Relaxed structures from a DFT study of CH3CH2I adsorbed on Mo(110) precovered with 2.9 (CH3)3CN per nm²

They can include metastable forms and reference structures, such as a clean host or a free molecule. Learned potentials proposed many of the starting structures, and made any amorphous part.

A slab (C20H45Mo100N5), relaxed in rev-vdW-DF2 with the first 50 atoms held:
170
Lattice="13.6343 0 0 -4.5448 12.8545 0 0 0 25" pbc="T T F"
Mo 0 0 6
Mo 2.727 0 6
Mo 5.454 0 6
Mo 8.181 0 6
Mo 10.907 0 6
Mo -0.909 2.571 6
Mo 1.818 2.571 6
Mo 4.545 2.571 6
Mo 7.272 2.571 6
Mo 9.998 2.571 6
Mo -1.818 5.142 6
Mo 0.909 5.142 6
Mo 3.636 5.142 6
Mo 6.363 5.142 6
Mo 9.089 5.142 6
Mo -2.727 7.713 6
Mo 0 7.713 6
Mo 2.727 7.713 6
Mo 5.454 7.713 6
Mo 8.181 7.713 6
Mo -3.636 10.284 6
Mo -0.909 10.284 6
Mo 1.818 10.284 6
Mo 4.545 10.284 6
Mo 7.272 10.284 6
Mo 0.909 1.286 8.226
Mo 3.636 1.286 8.226
Mo 6.363 1.286 8.226
Mo 9.089 1.286 8.226
Mo 11.816 1.286 8.226
Mo 0 3.856 8.226
Mo 2.727 3.856 8.226
Mo 5.454 3.856 8.226
Mo 8.181 3.856 8.226
Mo 10.907 3.856 8.226
Mo -0.909 6.427 8.226
Mo 1.818 6.427 8.226
Mo 4.545 6.427 8.226
Mo 7.272 6.427 8.226
Mo 9.999 6.427 8.226
Mo -1.818 8.998 8.226
Mo 0.909 8.998 8.226
Mo 3.636 8.998 8.226
Mo 6.363 8.998 8.226
Mo 9.089 8.998 8.226
Mo -2.727 11.569 8.226
Mo 0 11.569 8.226
Mo 2.727 11.569 8.226
Mo 5.454 11.569 8.226
Mo 8.181 11.569 8.226
Mo 5.468 0.013 10.417
Mo -0.889 2.568 10.446
Mo 7.272 2.558 10.426
Mo 0.91 5.128 10.449
Mo -2.714 7.701 10.395
Mo 4.544 10.279 10.397
Mo 9.08 12.844 10.441
Mo 10.907 0.006 10.47
Mo 1.813 2.573 10.476
Mo 4.54 2.583 10.464
Mo 10.003 2.571 10.488
Mo -1.819 5.144 10.459
Mo 6.372 5.134 10.464
Mo 9.081 5.135 10.467
Mo 3.647 5.159 10.451
Mo -0.001 7.698 10.477
Mo 2.722 7.707 10.481
Mo 5.449 7.719 10.463
Mo 8.192 7.702 10.463
Mo -3.629 10.275 10.462
Mo -0.903 10.288 10.468
Mo 1.825 10.292 10.477
Mo 7.261 10.278 10.457
Mo -1.817 12.849 10.477
Mo 3.646 12.847 10.461
Mo 3.718 1.22 12.578
Mo 6.382 1.278 12.568
Mo 5.438 3.841 12.579
Mo 10.983 3.81 12.585
Mo -0.023 3.869 12.631
Mo -0.887 6.438 12.593
Mo 4.575 6.379 12.64
Mo 7.254 6.448 12.648
Mo 10.028 6.453 12.629
Mo -1.835 8.967 12.637
Mo 0.903 9.005 12.607
Mo 3.682 9.016 12.648
Mo 6.373 9.012 12.578
Mo 9.101 8.986 12.571
Mo 5.441 11.537 12.623
Mo 8.255 11.535 12.582
Mo 2.714 11.555 12.577
Mo 11.792 1.233 12.675
Mo 0.89 1.267 12.663
Mo 9.042 1.319 12.654
Mo 2.72 3.834 12.657
Mo 8.201 3.857 12.661
Mo 1.84 6.445 12.668
Mo -2.742 11.582 12.652
Mo -0.001 11.573 12.664
N 10.359 0.278 13.945
N 1.343 2.876 13.936
N 8.662 5.509 13.922
N 3.257 7.411 13.947
N -1.361 10.573 13.939
H 10.511 4.113 15.23
C 10.341 0.11 15.432
C 1.333 2.814 15.43
C 8.812 5.469 15.408
C 3.345 7.501 15.441
H 0.435 9.25 15.416
H 4.379 9.412 15.444
C -1.302 10.535 15.431
H 6.529 10.904 15.443
H 4.081 11.612 15.388
H 7.816 12.134 15.448
H -0.028 1.114 15.492
H 0.433 4.81 15.543
H 10.967 5.822 15.46
H 5.499 7.227 15.496
H 8.196 0.467 15.628
H 1.693 0.674 15.55
H -0.725 3.476 15.639
H 7.974 3.458 15.576
H 3.105 4.091 15.566
H 4.58 5.701 15.563
H 9.29 7.584 15.591
H -1.108 8.361 15.554
H 2.607 9.561 15.556
H -3.3 11.399 15.65
H 0.52 11.726 15.597
H -0.971 12.692 15.595
H 11.64 1.833 15.731
H 3.451 2.356 15.652
H 6.776 4.762 15.738
H 7.554 7.23 15.723
H 1.185 7.294 15.67
H -3.266 9.624 15.66
C 10.244 5.046 15.761
C 6.813 11.891 15.843
C 0.952 1.407 15.898
H 9.902 2.184 15.866
H 2.102 5.789 15.868
C 4.597 6.748 15.908
C 3.472 8.962 15.881
C -0.569 9.269 15.875
C 4.389 12.545 15.886
C 2.734 3.135 15.964
C 0.279 3.802 15.95
C 7.805 4.466 15.991
C 8.557 6.866 15.991
C -2.729 10.524 15.997
C -0.525 11.753 15.953
C 10.68 1.444 16.098
C 2.11 6.863 16.075
H 10.351 4.862 16.843
H 6.884 11.818 16.941
H 0.903 1.361 16.999
H 4.666 6.753 17.008
H 3.55 9.027 16.979
H -0.444 9.244 16.97
H 4.371 12.385 16.976
H 2.733 3.188 17.065
H 0.301 3.854 17.051
H 7.9 4.413 17.088
H 8.643 6.845 17.089
H -2.707 10.533 17.099
H -0.517 11.764 17.055
H 10.741 1.33 17.192
H 2.117 7.002 17.169

A slab (C20H45Mo100N5), relaxed in rev-vdW-DF2 with the first 50 atoms held:
170
Lattice="13.6343 0 0 -4.5448 12.8545 0 0 0 25" pbc="T T F"
Mo 0 0 6
Mo 2.727 0 6
Mo 5.454 0 6
Mo 8.181 0 6
Mo 10.907 0 6
Mo -0.909 2.571 6
Mo 1.818 2.571 6
Mo 4.545 2.571 6
Mo 7.272 2.571 6
Mo 9.998 2.571 6
Mo -1.818 5.142 6
Mo 0.909 5.142 6
Mo 3.636 5.142 6
Mo 6.363 5.142 6
Mo 9.089 5.142 6
Mo -2.727 7.713 6
Mo 0 7.713 6
Mo 2.727 7.713 6
Mo 5.454 7.713 6
Mo 8.181 7.713 6
Mo -3.636 10.284 6
Mo -0.909 10.284 6
Mo 1.818 10.284 6
Mo 4.545 10.284 6
Mo 7.272 10.284 6
Mo 0.909 1.286 8.226
Mo 3.636 1.286 8.226
Mo 6.363 1.286 8.226
Mo 9.089 1.286 8.226
Mo 11.816 1.286 8.226
Mo 0 3.856 8.226
Mo 2.727 3.856 8.226
Mo 5.454 3.856 8.226
Mo 8.181 3.856 8.226
Mo 10.907 3.856 8.226
Mo -0.909 6.427 8.226
Mo 1.818 6.427 8.226
Mo 4.545 6.427 8.226
Mo 7.272 6.427 8.226
Mo 9.999 6.427 8.226
Mo -1.818 8.998 8.226
Mo 0.909 8.998 8.226
Mo 3.636 8.998 8.226
Mo 6.363 8.998 8.226
Mo 9.089 8.998 8.226
Mo -2.727 11.569 8.226
Mo 0 11.569 8.226
Mo 2.727 11.569 8.226
Mo 5.454 11.569 8.226
Mo 8.181 11.569 8.226
Mo 5.454 0.024 10.425
Mo -0.887 2.572 10.443
Mo 7.272 2.554 10.43
Mo 0.91 5.139 10.446
Mo 3.638 5.173 10.445
Mo 10.907 7.706 10.382
Mo 4.533 10.278 10.397
Mo 9.066 12.849 10.438
Mo 2.724 0.003 10.487
Mo 10.903 0.008 10.468
Mo 1.824 2.573 10.467
Mo 4.537 2.582 10.464
Mo 10 2.567 10.49
Mo -1.814 5.143 10.464
Mo 6.373 5.135 10.461
Mo 9.082 5.13 10.466
Mo 0.001 7.71 10.485
Mo 2.718 7.711 10.486
Mo 5.45 7.721 10.466
Mo 8.189 7.703 10.463
Mo -0.895 10.29 10.467
Mo 1.816 10.289 10.481
Mo 7.252 10.28 10.459
Mo 9.998 10.278 10.462
Mo 3.644 12.848 10.465
Mo 6.359 1.291 12.563
Mo 5.454 3.846 12.563
Mo 10.973 3.815 12.592
Mo -0.042 3.903 12.599
Mo 2.721 3.861 12.626
Mo -0.895 6.439 12.582
Mo 4.584 6.384 12.632
Mo 10.006 6.465 12.624
Mo -1.856 8.943 12.617
Mo 3.644 9.017 12.646
Mo 6.368 9.019 12.568
Mo 9.097 8.989 12.573
Mo 5.429 11.545 12.627
Mo -2.787 11.593 12.603
Mo 2.719 11.565 12.562
Mo 8.233 11.552 12.585
Mo 0.894 1.288 12.659
Mo 3.663 1.261 12.669
Mo 9.06 1.315 12.663
Mo 11.82 1.272 12.685
Mo 8.206 3.85 12.667
Mo 7.254 6.44 12.655
Mo 1.838 6.459 12.69
Mo 0.847 9.048 12.69
Mo -0.027 11.608 12.662
N 10.443 0.257 13.944
N 2.243 2.265 13.939
N 8.687 5.492 13.928
N -0.642 10.03 13.935
N 3.293 7.392 13.951
H -2.639 11.425 15.04
H 10.609 4.161 15.222
H 1.093 4.36 15.178
H -3.033 9.708 15.35
C 10.486 0.105 15.432
C 2.108 2.434 15.418
H 0.003 2.961 15.355
C 8.848 5.438 15.412
H 10.986 5.888 15.45
C 3.381 7.51 15.441
H 3.934 9.614 15.448
C -0.894 10.149 15.407
H 6.302 10.798 15.412
H 7.785 11.791 15.389
H 3.752 3.879 15.477
H 5.533 7.795 15.489
H 2.182 9.329 15.464
H 4.016 11.934 15.537
H -0.145 12.197 15.498
H 0.875 0.649 15.64
H 8.136 3.38 15.57
H 5.031 6.085 15.566
H 9.214 7.574 15.619
C -2.361 10.531 15.638
H 8.451 0.847 15.698
H 12.154 1.481 15.652
C 0.952 3.403 15.706
H 6.856 4.606 15.734
H 1.355 6.721 15.657
H -1.292 8.025 15.656
H 4.236 2.21 15.816
H 10.548 2.238 15.831
C 10.3 5.081 15.755
H 7.501 7.12 15.758
C 6.762 11.718 15.808
H 2.615 0.391 15.939
H 2.65 5.54 15.944
C 4.783 7.105 15.905
C 3.142 8.963 15.857
H 1.083 10.973 15.858
C 3.438 2.952 15.985
C 7.902 4.375 15.989
C 8.524 6.811 16.014
H 0.393 8.486 15.987
C 0.024 11.229 15.999
C 4.51 12.819 15.969
C 1.785 1.092 16.079
C 11.139 1.341 16.056
C 2.355 6.583 16.095
C -0.649 8.804 16.098
H -2.545 10.787 16.695
H 0.855 3.612 16.784
H 10.421 4.902 16.836
H 6.849 11.627 16.903
H 4.847 7.134 17.006
H 3.139 9.065 16.955
H 3.356 3.147 17.066
H 7.997 4.323 17.085
H 8.619 6.781 17.112
H -0.166 11.353 17.077
H 4.519 12.721 17.067
H 1.621 1.229 17.16
H 11.212 1.232 17.15
H 2.294 6.769 17.18
H -0.875 8.881 17.173

A slab (C20H45Mo100N5), relaxed in rev-vdW-DF2 with the first 50 atoms held:
170
Lattice="13.6343 0 0 -4.5448 12.8545 0 0 0 25" pbc="T T F"
Mo 0 0 6
Mo 2.727 0 6
Mo 5.454 0 6
Mo 8.181 0 6
Mo 10.907 0 6
Mo -0.909 2.571 6
Mo 1.818 2.571 6
Mo 4.545 2.571 6
Mo 7.272 2.571 6
Mo 9.998 2.571 6
Mo -1.818 5.142 6
Mo 0.909 5.142 6
Mo 3.636 5.142 6
Mo 6.363 5.142 6
Mo 9.089 5.142 6
Mo -2.727 7.713 6
Mo 0 7.713 6
Mo 2.727 7.713 6
Mo 5.454 7.713 6
Mo 8.181 7.713 6
Mo -3.636 10.284 6
Mo -0.909 10.284 6
Mo 1.818 10.284 6
Mo 4.545 10.284 6
Mo 7.272 10.284 6
Mo 0.909 1.286 8.226
Mo 3.636 1.286 8.226
Mo 6.363 1.286 8.226
Mo 9.089 1.286 8.226
Mo 11.816 1.286 8.226
Mo 0 3.856 8.226
Mo 2.727 3.856 8.226
Mo 5.454 3.856 8.226
Mo 8.181 3.856 8.226
Mo 10.907 3.856 8.226
Mo -0.909 6.427 8.226
Mo 1.818 6.427 8.226
Mo 4.545 6.427 8.226
Mo 7.272 6.427 8.226
Mo 9.999 6.427 8.226
Mo -1.818 8.998 8.226
Mo 0.909 8.998 8.226
Mo 3.636 8.998 8.226
Mo 6.363 8.998 8.226
Mo 9.089 8.998 8.226
Mo -2.727 11.569 8.226
Mo 0 11.569 8.226
Mo 2.727 11.569 8.226
Mo 5.454 11.569 8.226
Mo 8.181 11.569 8.226
Mo 1.82 2.579 10.402
Mo 10.008 2.572 10.424
Mo 6.345 5.126 10.44
Mo 11.792 5.127 10.413
Mo -3.624 10.297 10.44
Mo 1.831 10.288 10.39
Mo 7.282 10.262 10.447
Mo 2.727 0.017 10.46
Mo 8.189 0.009 10.469
Mo 13.628 0 10.471
Mo -0.9 2.567 10.461
Mo 4.534 2.573 10.459
Mo 7.284 2.562 10.455
Mo 0.907 5.139 10.484
Mo 3.633 5.15 10.489
Mo 9.074 5.143 10.461
Mo -2.723 7.713 10.482
Mo 0.008 7.701 10.463
Mo 2.735 7.715 10.489
Mo 5.46 7.715 10.454
Mo 8.175 7.714 10.47
Mo -0.899 10.28 10.467
Mo 4.546 10.279 10.468
Mo 0.921 12.848 10.462
Mo 6.364 12.849 10.487
Mo 0.927 1.305 12.63
Mo 3.619 1.273 12.573
Mo 6.331 1.301 12.64
Mo 11.759 1.324 12.647
Mo 2.714 3.85 12.649
Mo 5.517 3.828 12.621
Mo 10.903 3.844 12.562
Mo 0.013 3.868 12.567
Mo 8.183 3.879 12.572
Mo -0.948 6.419 12.637
Mo 7.284 6.433 12.629
Mo 10.09 6.375 12.619
Mo -1.865 9.025 12.642
Mo 3.65 8.971 12.593
Mo 9.108 9.024 12.644
Mo 0.948 9.058 12.623
Mo -2.672 11.518 12.579
Mo 5.526 11.504 12.59
Mo 0.024 11.554 12.583
Mo 2.71 11.552 12.637
Mo 9.093 1.259 12.662
Mo 4.513 6.391 12.674
Mo 1.744 6.478 12.704
Mo 6.356 9.002 12.651
Mo 8.213 11.609 12.674
N 7.675 0.305 13.93
N 13.161 0.422 13.945
N 4.157 4.698 13.944
N 0.268 7.55 13.929
N 7.788 8.01 13.927
H -2.083 8.049 15.158
H -1.098 9.564 15.161
H 9.706 6.653 15.301
C 7.726 0.228 15.42
C 13.272 0.49 15.435
H 3.675 2.423 15.415
H 0.513 2.487 15.407
C 4.139 4.56 15.433
C 0.045 7.718 15.402
C 7.974 7.972 15.41
H 9.79 9.187 15.382
H 4.944 11.797 15.367
H 1.811 0.325 15.504
H 9.44 1.579 15.543
H 5.979 3.413 15.514
H 2.246 3.488 15.491
H 8.167 5.786 15.498
H 3.406 10.912 15.518
H -3.577 11.611 15.493
H 12.38 2.477 15.598
H 6.221 5.166 15.648
H -1.11 5.89 15.641
C -1.217 8.56 15.615
H 1.272 9.494 15.624
H 8.287 10.105 15.601
H 1.232 12.117 15.605
H 5.712 1.038 15.664
H 7.869 2.386 15.7
H 2.507 5.936 15.651
H 4.092 6.719 15.742
H 5.969 7.214 15.743
H 7.315 11.687 15.668
H 11.147 0.442 15.841
C 3.28 3.359 15.846
H 0.631 5.645 15.85
C 8.717 6.689 15.801
H 2.186 7.988 15.819
H 6.092 8.983 15.815
C 3.946 11.819 15.837
C -0.325 1.958 15.885
C 5.564 4.339 15.944
C 8.801 9.175 15.867
C -3.618 12.642 15.884
C 6.297 0.159 15.979
C 8.428 1.478 15.969
C 3.529 5.822 16.034
C 1.226 8.47 16.033
C -0.191 6.345 16.05
C 6.601 8.042 16.082
C 7.492 12.695 16.068
H -1.438 8.704 16.686
H 3.26 3.259 16.944
H 8.892 6.651 16.889
H 4.08 11.783 16.931
H -0.205 2.022 16.979
H 5.573 4.25 17.043
H 8.949 9.155 16.959
H -3.556 12.6 16.983
H 6.318 0.126 17.08
H 8.514 1.427 17.067
H 3.486 5.768 17.134
H -0.307 6.449 17.141
H 1.097 8.539 17.125
H 6.698 7.991 17.179
H 7.602 12.63 17.163

A slab (C20H45Mo100N5), relaxed in rev-vdW-DF2 with the first 50 atoms held:
170
Lattice="13.6343 0 0 -4.5448 12.8545 0 0 0 25" pbc="T T F"
Mo 0 0 6
Mo 2.727 0 6
Mo 5.454 0 6
Mo 8.181 0 6
Mo 10.907 0 6
Mo -0.909 2.571 6
Mo 1.818 2.571 6
Mo 4.545 2.571 6
Mo 7.272 2.571 6
Mo 9.998 2.571 6
Mo -1.818 5.142 6
Mo 0.909 5.142 6
Mo 3.636 5.142 6
Mo 6.363 5.142 6
Mo 9.089 5.142 6
Mo -2.727 7.713 6
Mo 0 7.713 6
Mo 2.727 7.713 6
Mo 5.454 7.713 6
Mo 8.181 7.713 6
Mo -3.636 10.284 6
Mo -0.909 10.284 6
Mo 1.818 10.284 6
Mo 4.545 10.284 6
Mo 7.272 10.284 6
Mo 0.909 1.286 8.226
Mo 3.636 1.286 8.226
Mo 6.363 1.286 8.226
Mo 9.089 1.286 8.226
Mo 11.816 1.286 8.226
Mo 0 3.856 8.226
Mo 2.727 3.856 8.226
Mo 5.454 3.856 8.226
Mo 8.181 3.856 8.226
Mo 10.907 3.856 8.226
Mo -0.909 6.427 8.226
Mo 1.818 6.427 8.226
Mo 4.545 6.427 8.226
Mo 7.272 6.427 8.226
Mo 9.999 6.427 8.226
Mo -1.818 8.998 8.226
Mo 0.909 8.998 8.226
Mo 3.636 8.998 8.226
Mo 6.363 8.998 8.226
Mo 9.089 8.998 8.226
Mo -2.727 11.569 8.226
Mo 0 11.569 8.226
Mo 2.727 11.569 8.226
Mo 5.454 11.569 8.226
Mo 8.181 11.569 8.226
Mo 1.82 2.584 10.397
Mo 10.015 2.576 10.43
Mo 6.334 5.13 10.445
Mo 11.794 5.134 10.425
Mo 5.457 7.713 10.446
Mo -3.638 10.308 10.438
Mo 1.824 10.286 10.382
Mo 7.277 10.263 10.443
Mo 2.724 0.019 10.459
Mo 8.19 0.011 10.465
Mo 10.912 0 10.49
Mo 13.625 0.002 10.468
Mo -0.9 2.566 10.465
Mo 4.536 2.571 10.466
Mo 7.282 2.563 10.461
Mo 0.903 5.142 10.482
Mo 9.077 5.146 10.464
Mo 3.635 5.15 10.487
Mo -0.001 7.697 10.466
Mo 2.73 7.713 10.485
Mo 8.181 7.707 10.467
Mo 10.904 7.715 10.486
Mo -0.904 10.286 10.462
Mo 4.545 10.28 10.464
Mo 0.921 12.85 10.463
Mo 0.924 1.317 12.627
Mo 3.618 1.274 12.569
Mo 2.713 3.843 12.648
Mo 5.508 3.834 12.632
Mo 0.001 3.865 12.562
Mo 8.192 3.859 12.563
Mo 10.902 3.857 12.564
Mo 7.266 6.432 12.626
Mo -1.86 9.047 12.603
Mo 3.63 8.981 12.581
Mo 6.305 9.023 12.599
Mo 0.948 9.052 12.617
Mo -2.693 11.525 12.586
Mo 2.694 11.549 12.623
Mo 5.514 11.521 12.592
Mo 0.011 11.565 12.573
Mo 6.345 1.297 12.655
Mo 9.104 1.264 12.667
Mo 11.779 1.304 12.664
Mo -0.954 6.439 12.662
Mo 4.522 6.398 12.69
Mo 10.03 6.41 12.669
Mo 1.751 6.469 12.689
Mo 9.083 9.012 12.659
Mo 8.195 11.57 12.684
N 7.718 0.262 13.928
N 13.238 0.352 13.944
N 8.611 7.415 13.939
N 0.328 7.544 13.934
N 4.129 4.716 13.951
H -1.647 8.967 15.044
H 6.254 7.809 15.176
H 5.067 11.742 15.221
C 7.822 0.124 15.412
C 13.398 0.362 15.432
H 1.93 0.691 15.413
C 4.055 4.595 15.441
C 8.407 7.489 15.418
C 0.133 7.739 15.407
H 7.214 9.3 15.354
H -0.156 9.903 15.355
H 3.563 10.812 15.445
H -3.098 11.828 15.384
H 0.138 2.512 15.526
H 4.53 2.477 15.491
H 2.275 3.347 15.455
H 1.932 5.088 15.473
H 7.589 5.459 15.479
H -1.552 6.353 15.494
H 9.525 1.481 15.572
H 5.963 3.538 15.56
H 4.104 6.77 15.648
C -0.712 8.997 15.642
H 9.68 9.245 15.638
H 1.385 11.921 15.617
H 12.06 2.066 15.701
H 7.942 2.278 15.739
C 7.111 8.259 15.704
H 2.01 8.811 15.657
H 8.063 11.205 15.662
H 5.788 0.833 15.758
H 9.324 5.556 15.818
C 4.096 11.727 15.752
H 6.845 12.497 15.831
C -3.347 12.821 15.806
C 4.921 3.419 15.904
C 2.61 4.316 15.863
H 0.011 5.6 15.852
H 5.656 5.958 15.943
H 10.504 7.69 15.937
C 8.509 1.369 15.991
C -0.546 1.768 15.966
C 8.36 6.062 15.986
C -0.582 6.513 15.996
H 2.124 7.067 15.987
C 1.874 12.826 16.014
C 4.574 5.879 16.092
C 1.484 7.948 16.098
C 9.566 8.24 16.078
C 7.88 12.216 16.06
H -1.014 9.084 16.699
H 6.88 8.281 16.782
H 4.304 11.67 16.834
H -3.232 12.763 16.901
H 4.921 3.351 17.005
H 2.519 4.283 16.961
H 8.591 1.295 17.087
H -0.442 1.795 17.062
H 8.15 6.077 17.068
H -0.762 6.648 17.074
H 1.934 12.745 17.111
H 4.375 5.877 17.176
H 1.336 8.135 17.174
H 9.384 8.348 17.159
H 8.004 12.186 17.154

A slab (C22H50IMo100N5), relaxed in rev-vdW-DF2 with the first 50 atoms held:
178
Lattice="13.6343 0 0 -4.5448 12.8545 0 0 0 25" pbc="T T F"
Mo 0 0 6
Mo 2.727 0 6
Mo 5.454 0 6
Mo 8.181 0 6
Mo 10.907 0 6
Mo -0.909 2.571 6
Mo 1.818 2.571 6
Mo 4.545 2.571 6
Mo 7.272 2.571 6
Mo 9.998 2.571 6
Mo -1.818 5.142 6
Mo 0.909 5.142 6
Mo 3.636 5.142 6
Mo 6.363 5.142 6
Mo 9.089 5.142 6
Mo -2.727 7.713 6
Mo 0 7.713 6
Mo 2.727 7.713 6
Mo 5.454 7.713 6
Mo 8.181 7.713 6
Mo -3.636 10.284 6
Mo -0.909 10.284 6
Mo 1.818 10.284 6
Mo 4.545 10.284 6
Mo 7.272 10.284 6
Mo 0.909 1.286 8.226
Mo 3.636 1.286 8.226
Mo 6.363 1.286 8.226
Mo 9.089 1.286 8.226
Mo 11.816 1.286 8.226
Mo 0 3.856 8.226
Mo 2.727 3.856 8.226
Mo 5.454 3.856 8.226
Mo 8.181 3.856 8.226
Mo 10.907 3.856 8.226
Mo -0.909 6.427 8.226
Mo 1.818 6.427 8.226
Mo 4.545 6.427 8.226
Mo 7.272 6.427 8.226
Mo 9.999 6.427 8.226
Mo -1.818 8.998 8.226
Mo 0.909 8.998 8.226
Mo 3.636 8.998 8.226
Mo 6.363 8.998 8.226
Mo 9.089 8.998 8.226
Mo -2.727 11.569 8.226
Mo 0 11.569 8.226
Mo 2.727 11.569 8.226
Mo 5.454 11.569 8.226
Mo 8.181 11.569 8.226
Mo 2.715 0.003 10.448
Mo 8.189 0.007 10.449
Mo 3.652 5.126 10.414
Mo 9.092 5.151 10.389
Mo -0.902 10.283 10.447
Mo 7.288 10.302 10.426
Mo 0.912 12.831 10.431
Mo 9.086 12.84 10.428
Mo 10.905 0.003 10.454
Mo -0.892 2.572 10.456
Mo 1.812 2.569 10.468
Mo 4.551 2.567 10.482
Mo 7.268 2.567 10.464
Mo 9.999 2.584 10.466
Mo 0.926 5.134 10.46
Mo 6.364 5.138 10.479
Mo 11.811 5.143 10.458
Mo -2.712 7.714 10.474
Mo -0.005 7.702 10.453
Mo 2.723 7.705 10.484
Mo 5.443 7.723 10.47
Mo 8.182 7.712 10.466
Mo -3.626 10.285 10.47
Mo 1.817 10.283 10.485
Mo 4.536 10.279 10.468
Mo 3.717 1.241 12.579
Mo 0.933 1.295 12.631
Mo 6.382 1.298 12.643
Mo 9.105 1.26 12.606
Mo 11.819 1.311 12.569
Mo 10.897 3.846 12.58
Mo -0.022 3.876 12.64
Mo 8.208 3.885 12.636
Mo -0.849 6.407 12.631
Mo 7.368 6.38 12.594
Mo 9.999 6.395 12.648
Mo 1.824 6.45 12.577
Mo 6.376 8.982 12.625
Mo 8.993 9.047 12.598
Mo -2.731 11.557 12.589
Mo -0.052 11.591 12.615
Mo 5.416 11.559 12.591
Mo 8.23 11.552 12.633
Mo 2.769 3.87 12.654
Mo 5.441 3.87 12.688
Mo 4.549 6.364 12.652
Mo -1.841 8.96 12.661
Mo 0.934 9.013 12.67
Mo 3.67 8.951 12.68
Mo 2.712 11.563 12.673
N 1.343 2.912 13.918
N -2.244 7.302 13.94
N 5.074 7.977 13.938
N 6.933 2.874 13.953
N 1.28 10.676 13.954
H 7.054 6.59 15.02
I 6.792 12.433 14.97
H 8.414 1.014 15.129
H 3.323 1.735 15.244
H 1.889 0.691 15.432
H 9.314 2.535 15.407
C 1.46 2.831 15.404
C 7.151 2.777 15.432
H 10.336 5.246 15.433
H 4.629 5.731 15.404
C -2.303 7.183 15.43
C 5.292 7.803 15.408
H 7.41 8.307 15.353
C 1.25 10.769 15.447
H 3.103 4.244 15.498
H 8.165 4.691 15.528
H 9.226 6.645 15.491
H -0.112 7.062 15.525
H 3.403 11.13 15.536
H -0.056 12.518 15.451
H 5.632 1.222 15.589
H -0.95 5.506 15.602
C 6.763 7.463 15.64
H 2.042 8.745 15.636
H -0.925 10.981 15.551
H 2.403 12.588 15.559
H -0.382 1.706 15.683
C 8.421 1.959 15.704
H -0.603 3.462 15.73
H 1.497 4.996 15.663
H 10.1 8.948 15.699
H -1.793 9.283 15.716
H 5.47 9.949 15.71
C 2.35 1.635 15.759
H 3.34 6.901 15.761
H 0.284 8.876 15.791
C 2.1 4.117 15.936
H 6.428 4.756 15.93
C 10.189 6.256 15.851
C -0.996 6.555 15.932
C 4.403 6.672 15.933
C -0.022 11.509 15.887
H -3.774 11.579 15.903
C 2.469 11.558 15.926
C 0.072 2.645 16.025
H 5.064 2.852 15.986
C 7.346 4.165 16.035
C -2.558 8.563 16.037
C 1.231 9.365 16.045
C 5.913 2.159 16.083
C 4.966 9.088 16.168
H 3.889 9.275 16.164
H 7.796 10.156 16.339
H 6.96 7.195 16.692
C 7.912 11.17 16.733
H 2.543 1.581 16.844
H 8.514 1.698 16.772
C 9.325 11.649 16.867
H 2.2 4.079 17.034
H 10.144 6.175 16.95
H 4.561 6.517 17.013
H -0.947 6.576 17.034
H -0.053 11.603 16.986
H 2.519 11.584 17.027
H 0.144 2.627 17.125
H 7.588 4.086 17.108
H -2.558 8.517 17.139
H 1.319 9.398 17.144
H 6.085 1.961 17.154
H 5.29 9.001 17.218
H -4.254 12.688 17.22
H -3.749 11.024 17.589
H 7.249 11.364 17.585
